Relaxed surfaces of LiNRu8 (P3m1)

Miller indices refer to the conventional cell with roughly a = 2.7 Å, c = 19.7 Å. A slab's termination, or an adsorbate's site, needn't be the most stable one. Unless it was free, the lattice is the bulk crystal's, which may come from another functional.

A (0001) slab (LiNRu8), relaxed in r2SCAN with the first 4 atoms held:
10
Lattice="2.7136 0 0 -1.3568 2.35 0 0 0 31.8331" pbc="T T F"
Ru 0 1.567 11.929
Ru 1.357 0.783 14.068
Ru 0 1.567 16.17
Ru 1.357 0.783 18.293
Li 0 0 7.374
N 0 1.567 8.467
Ru 1.357 0.783 9.702
Ru 0 1.567 20.438
Ru 1.357 0.783 22.571
Ru 0 1.567 24.605
